Relaxed structures: I-42d ZnGeAs2(101) on P42/mnm TiO2(110)

2 cells of ZnGeAs2(101) on 4 of TiO2(110), with [010] along [001]; the film is strained by +4.6% and +3.7% in the plane and −2.6% along its normal. The learned potential PET-MAD placed the film on the substrate, for up to three pairs of terminations. DFT then relaxed up to 6 Å on each side of the interface, with the rest of the substrate held and the rest of the film rigid, and the same atoms of each slab alone.

The interface (40 As, 20 Ge, 96 O, 48 Ti and 20 Zn atoms), relaxed in r2SCAN+rVV10:
224
Lattice="5.9148 0 0 0 12.9754 0 0 0 60.48" pbc="T T F"
O 0.01 6.484 7.886
O 2.968 6.484 7.886
O 0.01 12.972 7.886
O 2.968 12.972 7.886
Ti 1.497 0.003 8.948
Ti 4.454 0.003 8.948
Ti 1.497 6.491 8.948
Ti 4.454 6.491 8.948
O 1.484 2.026 9.014
O 4.441 2.026 9.014
O 1.485 4.46 9.02
O 4.442 4.46 9.02
O 1.484 8.514 9.014
O 4.441 8.514 9.014
O 1.485 10.948 9.02
O 4.442 10.948 9.02
Ti 0.004 3.245 9.342
Ti 2.961 3.245 9.342
Ti 0.004 9.732 9.342
Ti 2.961 9.732 9.342
O 0 0.003 10.425
O 2.958 0.003 10.425
O 0 6.491 10.425
O 2.958 6.491 10.425
O 0 3.242 11.139
O 2.957 3.242 11.139
O 0 9.73 11.139
O 2.957 9.73 11.139
Ti 0.012 -0.001 12.277
Ti 2.969 -0.001 12.277
Ti 0.012 6.487 12.277
Ti 2.969 6.487 12.277
O 1.478 1.298 12.386
O 4.436 1.298 12.386
O 1.478 5.187 12.385
O 4.435 5.187 12.385
O 1.478 7.786 12.386
O 4.436 7.786 12.386
O 1.478 11.675 12.385
O 4.435 11.675 12.385
Ti 1.478 3.243 12.497
Ti 4.436 3.243 12.497
Ti 1.478 9.731 12.497
Ti 4.436 9.731 12.497
O 0 3.244 13.673
O 2.957 3.244 13.673
O 0 9.732 13.673
O 2.957 9.732 13.673
O 0 0 14.377
O 2.957 0 14.377
O 0 6.488 14.377
O 2.957 6.488 14.377
Ti 1.479 0 15.647
Ti 4.436 0 15.647
O 1.479 1.974 15.647
O 4.436 1.974 15.647
Ti 0 3.244 15.647
Ti 2.957 3.244 15.647
O 1.479 4.514 15.647
O 4.436 4.514 15.647
Ti 1.479 6.488 15.647
Ti 4.436 6.488 15.647
O 1.479 8.462 15.647
O 4.436 8.462 15.647
Ti 0 9.732 15.647
Ti 2.957 9.732 15.647
O 1.479 11.001 15.647
O 4.436 11.001 15.647
O 0 0 16.917
O 2.957 0 16.917
O 0 6.488 16.917
O 2.957 6.488 16.917
O 0 3.244 17.621
O 2.957 3.244 17.621
O 0 9.732 17.621
O 2.957 9.732 17.621
Ti 0 0 18.891
Ti 2.957 0 18.891
O 1.479 1.27 18.891
O 4.436 1.27 18.891
Ti 1.479 3.244 18.891
Ti 4.436 3.244 18.891
O 1.479 5.218 18.891
O 4.436 5.218 18.891
Ti 0 6.488 18.891
Ti 2.957 6.488 18.891
O 1.479 7.758 18.891
O 4.436 7.758 18.891
Ti 1.479 9.732 18.891
Ti 4.436 9.732 18.891
O 1.479 11.705 18.891
O 4.436 11.705 18.891
O 0 3.244 20.161
O 2.957 3.244 20.161
O 0 9.732 20.161
O 2.957 9.732 20.161
O 0 0 20.865
O 2.957 0 20.865
O 0 6.488 20.865
O 2.957 6.488 20.865
Ti 1.519 0.054 22.101
Ti 4.422 0.055 22.059
O 4.439 1.977 22.14
O 1.482 4.546 22.14
O 4.432 4.547 22.126
Ti 1.48 6.538 22.055
Ti 4.436 6.54 22.055
O 1.487 8.432 22.134
O 4.437 8.431 22.115
O 4.439 11.007 22.136
O 1.473 1.971 22.156
Ti 2.962 3.294 22.197
Ti 5.912 3.283 22.226
Ti 0.003 9.768 22.22
Ti 2.966 9.775 22.188
O 1.483 11.009 22.154
O 2.967 0.009 23.402
O 2.968 6.489 23.439
O 5.914 6.49 23.427
O 5.893 12.963 23.364
O 2.976 3.297 24.1
O 5.89 3.317 24.111
O 3.007 9.694 24.091
O 5.903 9.671 24.09
Ti 0.039 0.013 25.148
Ti 0.017 6.486 25.227
Ti 2.967 6.479 25.243
O 1.441 1.27 25.303
O 1.468 11.719 25.315
Ti 3.002 -0.001 25.385
O 4.459 1.233 25.488
Ti 1.538 3.228 25.456
O 1.487 5.265 25.545
O 1.493 7.707 25.547
Ti 1.548 9.739 25.468
Ti 4.46 9.714 25.534
O 4.463 11.755 25.537
Ti 4.468 3.243 25.575
O 4.455 5.268 25.59
O 4.46 7.71 25.585
O 2.954 3.186 26.61
O 2.973 9.771 26.602
O 0.07 9.851 26.64
O 0.042 3.14 26.688
As 1.895 0.205 27.949
Zn 0.289 11.354 28.045
Zn 0.586 2.34 28.545
As 1.89 4.414 29.138
As 4.428 10.546 29.403
Ge 3.24 12.63 29.903
As 1.675 8.176 30.197
As 4.722 1.659 30.253
Ge 0.574 6.042 30.358
Ge 3.269 3.535 30.961
Ge 0.26 10.08 31.065
As 4.577 5.535 31.685
As 1.693 12.044 31.734
Zn 0.235 1.023 32.186
Zn 3.159 7.559 32.162
As 1.771 2.913 32.82
As 4.693 9.412 32.885
Zn 0.299 4.842 33.474
Zn 3.242 11.343 33.487
As 4.676 0.316 34.063
As 1.719 6.804 34.063
Ge 3.228 2.27 34.691
Ge 0.27 8.757 34.691
As 4.654 4.226 35.302
As 1.696 10.714 35.302
Ge 3.225 6.185 35.911
Ge 0.267 12.672 35.911
As 1.722 1.646 36.538
As 4.679 8.134 36.538
Zn 0.279 3.604 37.14
Zn 3.236 10.092 37.14
As 1.741 5.549 37.756
As 4.698 12.037 37.756
Zn 3.234 1.003 38.378
Zn 0.277 7.491 38.378
As 4.676 2.965 38.974
As 1.719 9.453 38.974
Ge 3.228 4.918 39.603
Ge 0.27 11.406 39.603
As 1.696 0.387 40.214
As 4.654 6.875 40.214
Ge 0.267 2.346 40.823
Ge 3.225 8.833 40.823
As 1.722 4.295 41.449
As 4.679 10.782 41.449
Zn 0.279 6.253 42.052
Zn 3.236 12.741 42.052
As 4.698 1.71 42.668
As 1.741 8.198 42.668
Zn 3.234 3.652 43.29
Zn 0.277 10.139 43.29
As 4.676 5.614 43.886
As 1.719 12.101 43.886
Ge 0.27 1.079 44.515
Ge 3.228 7.567 44.515
As 1.696 3.036 45.126
As 4.654 9.523 45.126
Ge 0.267 4.994 45.735
Ge 3.225 11.482 45.735
As 4.679 0.456 46.361
As 1.722 6.943 46.361
Zn 3.236 2.414 46.964
Zn 0.279 8.902 46.964
As 4.721 4.328 47.584
As 1.733 10.807 47.575
Zn 3.249 6.271 48.178
Zn 0.187 12.648 48.259
As 1.653 1.669 48.733
As 4.685 8.226 48.751
Ge 0.312 3.666 49.433
Ge 3.194 10.159 49.444
As 1.715 5.602 49.998
Ge 3.55 1.183 50.108
As 4.656 12.041 50.258
Ge 0.248 7.546 50.63
As 4.816 2.874 51.296
As 1.613 9.535 51.28
Zn 3.669 5.049 51.369
Zn 3.284 8.112 52.097
As 5.026 6.678 52.606

The strained slab of I-42d ZnGeAs2(101) alone (40 As, 20 Ge and 20 Zn atoms), relaxed in r2SCAN+rVV10:
80
Lattice="5.9148 0 0 0 12.9754 0 0 0 38.4" pbc="T T F"
As 2.076 0.559 6.792
Zn 0.327 12.104 7.297
Zn 0.727 2.183 8.05
As 1.853 4.369 8.136
As 4.557 10.704 8.143
Ge 3.199 12.7 8.789
As 1.673 8.191 9.168
Ge 0.582 6.065 9.323
As 4.669 1.658 9.397
Ge 3.263 3.581 9.993
Ge 0.231 10.095 9.973
As 4.591 5.579 10.675
As 1.719 12.018 10.661
Zn 0.283 0.993 11.233
Zn 3.143 7.588 11.154
As 1.761 2.937 11.83
As 4.689 9.438 11.838
Zn 0.286 4.858 12.473
Zn 3.228 11.347 12.461
As 4.671 0.322 13.049
As 1.714 6.81 13.049
Ge 3.223 2.276 13.678
Ge 0.265 8.763 13.678
As 4.649 4.232 14.289
As 1.692 10.72 14.289
Ge 3.22 6.191 14.898
Ge 0.263 12.678 14.898
As 1.717 1.652 15.524
As 4.674 8.14 15.524
Zn 0.274 3.61 16.127
Zn 3.231 10.098 16.127
As 1.736 5.555 16.743
As 4.694 12.043 16.743
Zn 3.229 1.009 17.365
Zn 0.272 7.497 17.365
As 4.671 2.971 17.961
As 1.714 9.459 17.961
Ge 3.223 4.925 18.59
Ge 0.265 11.412 18.59
As 1.692 0.393 19.201
As 4.649 6.881 19.201
Ge 0.263 2.352 19.81
Ge 3.22 8.839 19.81
As 1.717 4.301 20.436
As 4.674 10.788 20.436
Zn 0.274 6.259 21.039
Zn 3.231 12.747 21.039
As 4.694 1.716 21.655
As 1.736 8.204 21.655
Zn 3.229 3.658 22.277
Zn 0.272 10.146 22.277
As 4.671 5.62 22.873
As 1.714 12.107 22.873
Ge 0.265 1.085 23.501
Ge 3.223 7.573 23.501
As 1.692 3.042 24.113
As 4.649 9.529 24.113
Ge 0.263 5 24.722
Ge 3.22 11.488 24.722
As 4.674 0.462 25.348
As 1.717 6.949 25.348
Zn 3.231 2.42 25.951
Zn 0.274 8.908 25.951
As 4.716 4.334 26.571
As 1.728 10.813 26.562
Zn 3.244 6.277 27.165
Zn 0.182 12.654 27.246
As 1.648 1.675 27.72
As 4.68 8.232 27.737
Ge 0.307 3.672 28.42
Ge 3.189 10.165 28.43
As 1.71 5.608 28.985
Ge 3.545 1.189 29.095
As 4.651 12.047 29.245
Ge 0.243 7.552 29.617
As 4.811 2.88 30.282
As 1.609 9.541 30.266
Zn 3.664 5.055 30.355
Zn 3.279 8.118 31.084
As 5.021 6.684 31.593
